Relaxed structures from a DFT study of the Nb adatom on Si-terminated C40 NbSi2(10-10)

They can include metastable forms and reference structures, such as a clean host or a free molecule. Learned potentials proposed many of the starting structures, and made any amorphous part.

A slab (Nb37Si90), relaxed in r2SCAN with the first 54 atoms held:
127
Lattice="14.3827 0 0 4.7942 13.1637 0 0 0 24" pbc="T T F"
Si 2.397 1.097 6.5
Si 7.191 1.097 6.5
Si 11.986 1.097 6.5
Si 7.191 7.679 6.5
Si 11.986 7.679 6.5
Si 16.78 7.679 6.5
Si 1.257 3.291 7.158
Si 6.052 3.291 7.158
Si 10.846 3.291 7.158
Si 3.537 5.485 7.158
Si 8.331 5.485 7.158
Si 13.125 5.485 7.158
Si 6.051 9.873 7.158
Si 10.846 9.873 7.158
Si 15.64 9.873 7.158
Si 8.331 12.067 7.158
Si 13.125 12.067 7.158
Si 17.92 12.067 7.158
Nb 4.794 1.097 7.816
Nb 9.588 1.097 7.816
Nb 14.383 1.097 7.816
Nb 4.794 7.679 7.816
Nb 9.589 7.679 7.816
Nb 14.383 7.679 7.816
Si 3.537 3.291 8.474
Si 8.331 3.291 8.474
Si 13.125 3.291 8.474
Si 6.051 5.485 8.474
Si 10.846 5.485 8.474
Si 15.64 5.485 8.474
Si 8.331 9.873 8.474
Si 13.125 9.873 8.474
Si 17.92 9.873 8.474
Si 6.051 12.067 8.474
Si 10.846 12.067 8.474
Si 15.64 12.067 8.474
Si 2.397 1.097 9.132
Si 7.191 1.097 9.132
Si 11.986 1.097 9.132
Si 7.191 7.679 9.132
Si 11.986 7.679 9.132
Si 16.78 7.679 9.132
Nb 1.199 3.291 9.892
Nb 5.993 3.291 9.892
Nb 10.787 3.291 9.892
Nb 3.596 5.485 9.892
Nb 8.39 5.485 9.892
Nb 13.184 5.485 9.892
Nb 5.993 9.873 9.892
Nb 10.787 9.873 9.892
Nb 15.581 9.873 9.892
Nb 8.39 12.067 9.892
Nb 13.184 12.067 9.892
Nb 17.978 12.067 9.892
Si 14.393 1.095 10.549
Si 9.589 7.683 10.549
Si 14.387 7.679 10.549
Si 4.794 1.1 10.581
Si 9.59 1.097 10.552
Si 4.797 7.68 10.55
Si 3.651 3.29 11.327
Si 8.452 3.298 11.333
Si 13.251 3.298 11.34
Si 5.943 5.468 11.327
Si 10.736 5.466 11.33
Si 15.526 5.463 11.333
Si 3.654 9.884 11.333
Si 8.447 9.884 11.333
Si 13.245 9.881 11.329
Si 5.945 12.047 11.333
Si 15.519 12.049 11.341
Si 10.734 12.058 11.323
Nb 11.975 1.098 11.935
Nb 7.182 7.684 11.947
Nb 11.977 7.679 11.943
Nb 16.77 7.684 11.948
Nb 2.387 1.095 11.972
Nb 7.18 1.095 11.972
Si 3.65 5.494 12.601
Si 8.451 5.497 12.608
Si 13.237 5.486 12.62
Si 8.461 12.073 12.628
Si 13.228 12.069 12.628
Si 18.023 12.07 12.615
Si 5.932 3.284 12.727
Si 10.743 9.87 12.739
Si 10.763 3.288 12.751
Si 15.531 3.28 12.757
Si 5.941 9.864 12.752
Si 15.54 9.873 12.754
Si 9.578 1.112 13.11
Si 14.359 1.098 13.109
Si 4.778 7.679 13.124
Si 9.572 7.684 13.118
Si 14.369 7.676 13.123
Si 4.772 1.102 13.282
Nb 3.581 3.294 14.024
Nb 8.403 3.3 14.03
Nb 13.188 3.265 14.05
Nb 6.009 5.533 14.011
Nb 15.599 5.543 14.017
Nb 10.8 5.558 14.025
Nb 3.582 9.838 14.038
Nb 13.177 9.837 14.015
Nb 8.375 9.859 14.034
Nb 5.977 12.121 14.014
Nb 10.822 12.114 14.047
Nb 15.567 12.137 14.047
Si 11.94 1.138 14.717
Si 6.917 1.357 14.676
Si 7.138 7.717 14.703
Si 11.944 7.721 14.704
Si 16.723 7.713 14.706
Si 2.445 1.053 14.75
Si 3.639 5.546 15.303
Si 8.426 5.565 15.311
Si 13.22 5.553 15.302
Si 17.987 12.125 15.285
Si 13.257 12.017 15.445
Si 8.421 12.105 15.374
Si 9.573 1.129 15.534
Si 14.381 1.075 15.556
Si 4.779 7.688 15.601
Si 9.574 7.697 15.588
Si 14.37 7.687 15.604
Nb 4.771 1.139 15.928
Si 11.557 12.991 16.634

A slab (Nb37Si90), relaxed in r2SCAN with the first 54 atoms held:
127
Lattice="14.3827 0 0 4.7942 13.1637 0 0 0 24" pbc="T T F"
Si 2.397 1.097 6.5
Si 7.191 1.097 6.5
Si 11.986 1.097 6.5
Si 7.191 7.679 6.5
Si 11.986 7.679 6.5
Si 16.78 7.679 6.5
Si 1.257 3.291 7.158
Si 6.052 3.291 7.158
Si 10.846 3.291 7.158
Si 3.537 5.485 7.158
Si 8.331 5.485 7.158
Si 13.125 5.485 7.158
Si 6.051 9.873 7.158
Si 10.846 9.873 7.158
Si 15.64 9.873 7.158
Si 8.331 12.067 7.158
Si 13.125 12.067 7.158
Si 17.92 12.067 7.158
Nb 4.794 1.097 7.816
Nb 9.588 1.097 7.816
Nb 14.383 1.097 7.816
Nb 4.794 7.679 7.816
Nb 9.589 7.679 7.816
Nb 14.383 7.679 7.816
Si 3.537 3.291 8.474
Si 8.331 3.291 8.474
Si 13.125 3.291 8.474
Si 6.051 5.485 8.474
Si 10.846 5.485 8.474
Si 15.64 5.485 8.474
Si 8.331 9.873 8.474
Si 13.125 9.873 8.474
Si 17.92 9.873 8.474
Si 6.051 12.067 8.474
Si 10.846 12.067 8.474
Si 15.64 12.067 8.474
Si 2.397 1.097 9.132
Si 7.191 1.097 9.132
Si 11.986 1.097 9.132
Si 7.191 7.679 9.132
Si 11.986 7.679 9.132
Si 16.78 7.679 9.132
Nb 1.199 3.291 9.892
Nb 5.993 3.291 9.892
Nb 10.787 3.291 9.892
Nb 3.596 5.485 9.892
Nb 8.39 5.485 9.892
Nb 13.184 5.485 9.892
Nb 5.993 9.873 9.892
Nb 10.787 9.873 9.892
Nb 15.581 9.873 9.892
Nb 8.39 12.067 9.892
Nb 13.184 12.067 9.892
Nb 17.978 12.067 9.892
Si 4.798 1.103 10.542
Si 9.59 7.679 10.533
Si 14.384 7.679 10.548
Si 9.594 1.099 10.562
Si 14.375 1.101 10.565
Si 4.79 7.679 10.566
Si 3.654 3.291 11.322
Si 13.233 3.298 11.342
Si 15.52 5.464 11.334
Si 3.648 9.861 11.321
Si 8.469 9.88 11.293
Si 13.257 9.879 11.332
Si 15.53 12.044 11.347
Si 5.939 12.065 11.309
Si 10.749 12.064 11.312
Si 8.45 3.311 11.354
Si 5.926 5.461 11.351
Si 10.714 5.467 11.352
Nb 7.192 1.112 11.948
Nb 7.18 7.694 11.891
Nb 11.965 7.688 11.941
Nb 2.386 1.105 11.953
Nb 11.983 1.091 11.967
Nb 16.768 7.671 11.969
Si 3.627 5.463 12.641
Si 8.383 5.514 12.636
Si 13.198 5.489 12.62
Si 18.05 12.038 12.626
Si 8.469 12.106 12.572
Si 13.241 12.074 12.625
Si 5.957 9.858 12.659
Si 10.784 9.886 12.701
Si 5.939 3.299 12.772
Si 10.74 3.301 12.779
Si 15.517 3.27 12.752
Si 15.528 9.858 12.769
Si 4.794 1.101 13.104
Si 9.577 1.106 13.141
Si 4.797 7.65 13.13
Si 9.525 7.715 13.084
Si 14.342 7.681 13.111
Si 14.368 1.071 13.159
Nb 3.558 3.201 14.011
Nb 13.167 3.254 14.047
Nb 15.527 5.527 14.012
Nb 13.162 9.837 14.036
Nb 8.467 9.951 13.971
Nb 6.058 12.02 14.021
Nb 10.809 12.145 14.003
Nb 15.621 12.113 14.049
Nb 8.373 3.293 14.053
Nb 5.914 5.542 14.067
Nb 10.736 5.581 14.054
Nb 3.643 9.825 14.055
Si 2.304 1.089 14.739
Si 7.16 1.145 14.713
Si 11.897 1.153 14.689
Si 16.688 7.665 14.746
Si 11.781 7.805 14.734
Nb 6.563 8.407 15.001
Si 8.258 5.695 15.229
Si 3.484 5.389 15.308
Si 13.158 5.554 15.292
Si 13.235 12.131 15.288
Si 8.468 12.179 15.282
Si 9.366 7.807 15.499
Si 18.105 12.04 15.492
Si 9.567 1.107 15.625
Si 4.781 1.153 15.569
Si 14.332 7.691 15.554
Si 14.378 1.052 15.652
Si 4.473 7.428 15.824
Si 5.373 10.41 16.121

A slab (Nb37Si90), relaxed in r2SCAN with the first 54 atoms held:
127
Lattice="14.3827 0 0 4.7942 13.1637 0 0 0 24" pbc="T T F"
Si 2.397 1.097 6.5
Si 7.191 1.097 6.5
Si 11.986 1.097 6.5
Si 7.191 7.679 6.5
Si 11.986 7.679 6.5
Si 16.78 7.679 6.5
Si 1.257 3.291 7.158
Si 6.052 3.291 7.158
Si 10.846 3.291 7.158
Si 3.537 5.485 7.158
Si 8.331 5.485 7.158
Si 13.125 5.485 7.158
Si 6.051 9.873 7.158
Si 10.846 9.873 7.158
Si 15.64 9.873 7.158
Si 8.331 12.067 7.158
Si 13.125 12.067 7.158
Si 17.92 12.067 7.158
Nb 4.794 1.097 7.816
Nb 9.588 1.097 7.816
Nb 14.383 1.097 7.816
Nb 4.794 7.679 7.816
Nb 9.589 7.679 7.816
Nb 14.383 7.679 7.816
Si 3.537 3.291 8.474
Si 8.331 3.291 8.474
Si 13.125 3.291 8.474
Si 6.051 5.485 8.474
Si 10.846 5.485 8.474
Si 15.64 5.485 8.474
Si 8.331 9.873 8.474
Si 13.125 9.873 8.474
Si 17.92 9.873 8.474
Si 6.051 12.067 8.474
Si 10.846 12.067 8.474
Si 15.64 12.067 8.474
Si 2.397 1.097 9.132
Si 7.191 1.097 9.132
Si 11.986 1.097 9.132
Si 7.191 7.679 9.132
Si 11.986 7.679 9.132
Si 16.78 7.679 9.132
Nb 1.199 3.291 9.892
Nb 5.993 3.291 9.892
Nb 10.787 3.291 9.892
Nb 3.596 5.485 9.892
Nb 8.39 5.485 9.892
Nb 13.184 5.485 9.892
Nb 5.993 9.873 9.892
Nb 10.787 9.873 9.892
Nb 15.581 9.873 9.892
Nb 8.39 12.067 9.892
Nb 13.184 12.067 9.892
Nb 17.978 12.067 9.892
Si 4.796 1.095 10.548
Si 9.586 1.1 10.54
Si 14.384 7.681 10.546
Si 14.378 1.108 10.551
Si 4.809 7.677 10.576
Si 9.58 7.675 10.583
Si 3.66 3.28 11.324
Si 8.447 3.295 11.318
Si 13.254 3.304 11.329
Si 5.952 5.468 11.342
Si 10.749 5.464 11.319
Si 15.53 5.467 11.324
Si 3.641 9.877 11.309
Si 8.443 9.875 11.34
Si 13.243 9.883 11.333
Si 10.726 12.046 11.336
Si 5.928 12.078 11.322
Si 15.519 12.058 11.323
Nb 2.39 1.105 11.947
Nb 7.177 1.102 11.938
Nb 11.979 1.11 11.934
Nb 11.984 7.682 11.945
Nb 16.759 7.669 11.952
Nb 7.184 7.669 12.063
Si 3.643 5.434 12.613
Si 8.492 5.463 12.648
Si 13.266 5.498 12.607
Si 5.912 9.918 12.644
Si 8.428 12.066 12.621
Si 13.211 12.065 12.619
Si 18.033 12.109 12.594
Si 10.735 3.272 12.723
Si 15.547 3.295 12.748
Si 15.483 9.877 12.709
Si 5.948 3.287 12.778
Si 10.737 9.857 12.773
Si 4.777 1.092 13.116
Si 9.566 1.089 13.095
Si 14.373 1.109 13.136
Si 4.677 7.566 13.103
Si 14.38 7.684 13.12
Si 9.63 7.671 13.175
Nb 3.572 3.241 14.042
Nb 8.377 3.215 14.02
Nb 13.182 3.284 14.022
Nb 6.088 5.547 14.041
Nb 10.884 5.501 14.002
Nb 15.633 5.572 14.02
Nb 13.187 9.841 14.036
Nb 8.348 9.876 14.035
Nb 17.886 9.961 13.995
Nb 10.784 12.119 14.026
Nb 15.575 12.153 14.009
Nb 5.974 12.056 14.094
Si 2.302 1.115 14.729
Si 7.122 1.115 14.699
Si 11.854 1.213 14.672
Si 12.013 7.677 14.693
Si 7.658 7.458 14.821
Si 16.926 7.716 14.804
Nb 5.617 8.785 15.041
Si 3.713 5.57 15.201
Si 13.28 5.544 15.309
Si 13.213 12.128 15.295
Si 8.429 12.15 15.299
Si 8.601 5.325 15.418
Si 17.906 12.286 15.427
Si 4.764 1.12 15.587
Si 9.536 1.115 15.573
Si 14.329 1.234 15.591
Si 14.461 7.683 15.564
Si 9.832 7.388 15.832
Si 4.949 10.79 16.351

A slab (Nb37Si90), relaxed in r2SCAN with the first 54 atoms held:
127
Lattice="14.3827 0 0 4.7942 13.1637 0 0 0 24" pbc="T T F"
Si 2.397 1.097 6.5
Si 7.191 1.097 6.5
Si 11.986 1.097 6.5
Si 7.191 7.679 6.5
Si 11.986 7.679 6.5
Si 16.78 7.679 6.5
Si 1.257 3.291 7.158
Si 6.052 3.291 7.158
Si 10.846 3.291 7.158
Si 3.537 5.485 7.158
Si 8.331 5.485 7.158
Si 13.125 5.485 7.158
Si 6.051 9.873 7.158
Si 10.846 9.873 7.158
Si 15.64 9.873 7.158
Si 8.331 12.067 7.158
Si 13.125 12.067 7.158
Si 17.92 12.067 7.158
Nb 4.794 1.097 7.816
Nb 9.588 1.097 7.816
Nb 14.383 1.097 7.816
Nb 4.794 7.679 7.816
Nb 9.589 7.679 7.816
Nb 14.383 7.679 7.816
Si 3.537 3.291 8.474
Si 8.331 3.291 8.474
Si 13.125 3.291 8.474
Si 6.051 5.485 8.474
Si 10.846 5.485 8.474
Si 15.64 5.485 8.474
Si 8.331 9.873 8.474
Si 13.125 9.873 8.474
Si 17.92 9.873 8.474
Si 6.051 12.067 8.474
Si 10.846 12.067 8.474
Si 15.64 12.067 8.474
Si 2.397 1.097 9.132
Si 7.191 1.097 9.132
Si 11.986 1.097 9.132
Si 7.191 7.679 9.132
Si 11.986 7.679 9.132
Si 16.78 7.679 9.132
Nb 1.199 3.291 9.892
Nb 5.993 3.291 9.892
Nb 10.787 3.291 9.892
Nb 3.596 5.485 9.892
Nb 8.39 5.485 9.892
Nb 13.184 5.485 9.892
Nb 5.993 9.873 9.892
Nb 10.787 9.873 9.892
Nb 15.581 9.873 9.892
Nb 8.39 12.067 9.892
Nb 13.184 12.067 9.892
Nb 17.978 12.067 9.892
Si 4.793 1.101 10.547
Si 9.59 1.1 10.545
Si 14.393 7.678 10.536
Si 14.375 1.106 10.553
Si 4.807 7.682 10.601
Si 9.571 7.674 10.554
Si 3.651 3.283 11.322
Si 8.448 3.289 11.316
Si 13.244 3.306 11.339
Si 5.946 5.481 11.321
Si 15.52 5.462 11.339
Si 3.646 9.871 11.317
Si 8.44 9.872 11.312
Si 13.251 9.88 11.33
Si 5.933 12.072 11.316
Si 10.732 12.053 11.325
Si 15.519 12.052 11.326
Si 10.73 5.463 11.357
Nb 2.386 1.101 11.942
Nb 7.179 1.1 11.94
Nb 11.975 1.104 11.946
Nb 11.992 7.685 11.901
Nb 16.773 7.672 11.97
Nb 7.185 7.664 12.055
Si 3.655 5.448 12.617
Si 8.446 5.444 12.646
Si 13.212 5.497 12.632
Si 5.912 9.902 12.649
Si 8.442 12.084 12.588
Si 13.213 12.057 12.623
Si 18.035 12.082 12.6
Si 15.5 9.864 12.721
Si 5.944 3.294 12.77
Si 10.736 3.294 12.771
Si 15.537 3.281 12.753
Si 10.781 9.886 12.752
Si 4.777 1.097 13.108
Si 9.575 1.071 13.105
Si 14.367 1.101 13.132
Si 9.681 7.741 13.05
Si 14.359 7.678 13.107
Si 4.698 7.619 13.192
Nb 3.557 3.23 14.025
Nb 8.373 3.2 14.008
Nb 13.175 3.262 14.038
Nb 15.574 5.553 14.02
Nb 13.173 9.822 14.045
Nb 8.362 9.903 13.981
Nb 17.922 9.926 14.021
Nb 10.787 12.127 14.022
Nb 15.6 12.122 14.014
Nb 6.054 5.57 14.054
Nb 10.718 5.561 14.084
Nb 5.995 12.058 14.065
Si 2.304 1.109 14.723
Si 7.121 1.121 14.713
Si 11.846 1.191 14.678
Si 11.918 7.706 14.681
Si 8.22 7.39 14.829
Si 16.856 7.687 14.802
Nb 5.998 8.695 15.078
Si 3.654 5.527 15.164
Si 13.175 5.544 15.28
Si 13.227 12.122 15.287
Si 8.43 12.151 15.277
Si 17.944 12.229 15.44
Si 14.389 7.665 15.527
Si 4.753 1.124 15.579
Si 9.541 1.099 15.591
Si 14.343 1.198 15.596
Si 8.345 5.155 15.633
Si 4.998 10.659 16.252
Si 6.673 6.598 16.477

A slab (Nb37Si90), relaxed in r2SCAN with the first 54 atoms held:
127
Lattice="14.3827 0 0 4.7942 13.1637 0 0 0 24" pbc="T T F"
Si 2.397 1.097 6.5
Si 7.191 1.097 6.5
Si 11.986 1.097 6.5
Si 7.191 7.679 6.5
Si 11.986 7.679 6.5
Si 16.78 7.679 6.5
Si 1.257 3.291 7.158
Si 6.052 3.291 7.158
Si 10.846 3.291 7.158
Si 3.537 5.485 7.158
Si 8.331 5.485 7.158
Si 13.125 5.485 7.158
Si 6.051 9.873 7.158
Si 10.846 9.873 7.158
Si 15.64 9.873 7.158
Si 8.331 12.067 7.158
Si 13.125 12.067 7.158
Si 17.92 12.067 7.158
Nb 4.794 1.097 7.816
Nb 9.588 1.097 7.816
Nb 14.383 1.097 7.816
Nb 4.794 7.679 7.816
Nb 9.589 7.679 7.816
Nb 14.383 7.679 7.816
Si 3.537 3.291 8.474
Si 8.331 3.291 8.474
Si 13.125 3.291 8.474
Si 6.051 5.485 8.474
Si 10.846 5.485 8.474
Si 15.64 5.485 8.474
Si 8.331 9.873 8.474
Si 13.125 9.873 8.474
Si 17.92 9.873 8.474
Si 6.051 12.067 8.474
Si 10.846 12.067 8.474
Si 15.64 12.067 8.474
Si 2.397 1.097 9.132
Si 7.191 1.097 9.132
Si 11.986 1.097 9.132
Si 7.191 7.679 9.132
Si 11.986 7.679 9.132
Si 16.78 7.679 9.132
Nb 1.199 3.291 9.892
Nb 5.993 3.291 9.892
Nb 10.787 3.291 9.892
Nb 3.596 5.485 9.892
Nb 8.39 5.485 9.892
Nb 13.184 5.485 9.892
Nb 5.993 9.873 9.892
Nb 10.787 9.873 9.892
Nb 15.581 9.873 9.892
Nb 8.39 12.067 9.892
Nb 13.184 12.067 9.892
Nb 17.978 12.067 9.892
Si 4.795 1.103 10.542
Si 9.585 1.102 10.543
Si 14.368 1.112 10.548
Si 14.394 7.677 10.541
Si 4.809 7.675 10.601
Si 9.575 7.672 10.583
Si 3.662 3.293 11.323
Si 8.44 3.298 11.325
Si 13.239 3.3 11.322
Si 10.731 5.459 11.344
Si 15.528 5.466 11.326
Si 3.64 9.871 11.322
Si 8.458 9.87 11.312
Si 13.251 9.877 11.327
Si 15.516 12.05 11.325
Si 5.925 12.091 11.305
Si 10.732 12.055 11.316
Si 5.947 5.469 11.371
Nb 2.389 1.108 11.948
Nb 7.18 1.1 11.935
Nb 11.975 1.101 11.944
Nb 11.997 7.675 11.899
Nb 16.772 7.675 11.984
Nb 7.186 7.68 12.06
Si 13.217 5.488 12.608
Si 5.928 9.948 12.586
Si 8.431 12.082 12.587
Si 13.207 12.056 12.616
Si 18.025 12.077 12.603
Si 10.725 3.272 12.746
Si 15.524 3.272 12.724
Si 3.642 5.455 12.661
Si 8.455 5.477 12.695
Si 10.791 9.864 12.725
Si 15.491 9.862 12.729
Si 5.938 3.306 12.787
Si 4.787 1.084 13.1
Si 9.569 1.066 13.093
Si 14.359 1.098 13.128
Si 9.679 7.703 13.142
Si 14.348 7.667 13.119
Si 4.722 7.634 13.166
Nb 3.56 3.195 14.015
Nb 8.355 3.181 14.013
Nb 13.166 3.265 14.019
Nb 15.557 5.505 13.997
Nb 13.163 9.826 14.038
Nb 8.464 9.915 13.977
Nb 17.912 9.915 14.043
Nb 10.783 12.108 14.006
Nb 15.579 12.122 14.011
Nb 10.814 5.513 14.054
Nb 6.002 5.608 14.109
Nb 5.975 12.083 14.057
Si 2.287 1.111 14.727
Si 7.114 1.088 14.702
Si 11.841 1.196 14.678
Si 11.893 7.707 14.664
Si 7.972 7.434 14.825
Si 16.704 7.648 14.76
Nb 5.992 8.957 15.006
Si 13.206 5.538 15.288
Si 8.417 12.146 15.264
Si 13.218 12.112 15.288
Si 8.489 5.247 15.388
Si 3.509 5.339 15.376
Si 17.92 12.257 15.402
Si 4.758 1.107 15.566
Si 9.528 1.102 15.573
Si 14.323 1.231 15.588
Si 14.361 7.667 15.573
Si 4.491 7.288 15.97
Si 4.996 10.805 16.331

A slab (Nb37Si90), relaxed in r2SCAN with the first 54 atoms held:
127
Lattice="14.3827 0 0 4.7942 13.1637 0 0 0 24" pbc="T T F"
Si 2.397 1.097 6.5
Si 7.191 1.097 6.5
Si 11.986 1.097 6.5
Si 7.191 7.679 6.5
Si 11.986 7.679 6.5
Si 16.78 7.679 6.5
Si 1.257 3.291 7.158
Si 6.052 3.291 7.158
Si 10.846 3.291 7.158
Si 3.537 5.485 7.158
Si 8.331 5.485 7.158
Si 13.125 5.485 7.158
Si 6.051 9.873 7.158
Si 10.846 9.873 7.158
Si 15.64 9.873 7.158
Si 8.331 12.067 7.158
Si 13.125 12.067 7.158
Si 17.92 12.067 7.158
Nb 4.794 1.097 7.816
Nb 9.588 1.097 7.816
Nb 14.383 1.097 7.816
Nb 4.794 7.679 7.816
Nb 9.589 7.679 7.816
Nb 14.383 7.679 7.816
Si 3.537 3.291 8.474
Si 8.331 3.291 8.474
Si 13.125 3.291 8.474
Si 6.051 5.485 8.474
Si 10.846 5.485 8.474
Si 15.64 5.485 8.474
Si 8.331 9.873 8.474
Si 13.125 9.873 8.474
Si 17.92 9.873 8.474
Si 6.051 12.067 8.474
Si 10.846 12.067 8.474
Si 15.64 12.067 8.474
Si 2.397 1.097 9.132
Si 7.191 1.097 9.132
Si 11.986 1.097 9.132
Si 7.191 7.679 9.132
Si 11.986 7.679 9.132
Si 16.78 7.679 9.132
Nb 1.199 3.291 9.892
Nb 5.993 3.291 9.892
Nb 10.787 3.291 9.892
Nb 3.596 5.485 9.892
Nb 8.39 5.485 9.892
Nb 13.184 5.485 9.892
Nb 5.993 9.873 9.892
Nb 10.787 9.873 9.892
Nb 15.581 9.873 9.892
Nb 8.39 12.067 9.892
Nb 13.184 12.067 9.892
Nb 17.978 12.067 9.892
Si 9.591 1.1 10.548
Si 14.387 1.097 10.547
Si 4.795 1.1 10.55
Si 4.797 7.679 10.556
Si 9.578 7.683 10.553
Si 14.393 7.677 10.551
Si 3.652 3.3 11.335
Si 8.447 3.297 11.328
Si 13.244 3.295 11.322
Si 5.934 5.465 11.336
Si 10.731 5.463 11.333
Si 15.52 5.465 11.349
Si 3.656 9.877 11.335
Si 8.436 9.877 11.331
Si 13.248 9.888 11.325
Si 5.937 12.043 11.333
Si 10.733 12.059 11.32
Si 15.531 12.053 11.324
Nb 2.392 1.096 11.946
Nb 7.18 1.105 11.945
Nb 11.977 1.096 11.945
Nb 11.978 7.678 11.915
Nb 7.185 7.67 11.985
Nb 16.76 7.687 11.966
Si 3.631 5.488 12.629
Si 8.454 5.478 12.634
Si 13.225 5.467 12.642
Si 8.445 12.067 12.616
Si 13.242 12.092 12.591
Si 18.028 12.062 12.621
Si 10.736 9.888 12.722
Si 15.54 9.876 12.736
Si 5.945 3.285 12.759
Si 10.745 3.284 12.752
Si 15.534 3.28 12.761
Si 5.947 9.86 12.762
Si 4.778 1.096 13.127
Si 9.575 1.099 13.113
Si 14.377 1.074 13.113
Si 4.769 7.682 13.134
Si 9.569 7.683 13.123
Si 14.358 7.699 13.131
Nb 8.377 3.245 14.034
Nb 13.179 3.218 14.012
Nb 3.582 3.256 14.041
Nb 5.992 5.546 14.025
Nb 17.952 9.839 14.048
Nb 8.388 9.852 14.043
Nb 13.203 9.957 14.005
Nb 6.008 12.115 14.019
Nb 10.812 12.123 14.018
Nb 15.587 12.13 14.019
Nb 10.81 5.54 14.084
Nb 15.577 5.53 14.062
Si 11.858 7.887 14.42
Si 2.349 1.122 14.706
Si 7.131 1.131 14.703
Si 11.939 1.118 14.716
Si 16.681 7.72 14.749
Si 7.144 7.705 14.78
Si 3.616 5.54 15.307
Si 8.388 5.491 15.303
Si 8.432 12.129 15.303
Si 18.013 12.125 15.304
Si 13.221 12.169 15.338
Si 13.175 5.238 15.54
Si 4.779 1.102 15.607
Si 9.572 1.129 15.584
Si 14.374 1.094 15.583
Si 9.596 7.58 15.646
Si 14.256 7.599 15.567
Si 4.765 7.681 15.595
Nb 11.97 7.077 16.607
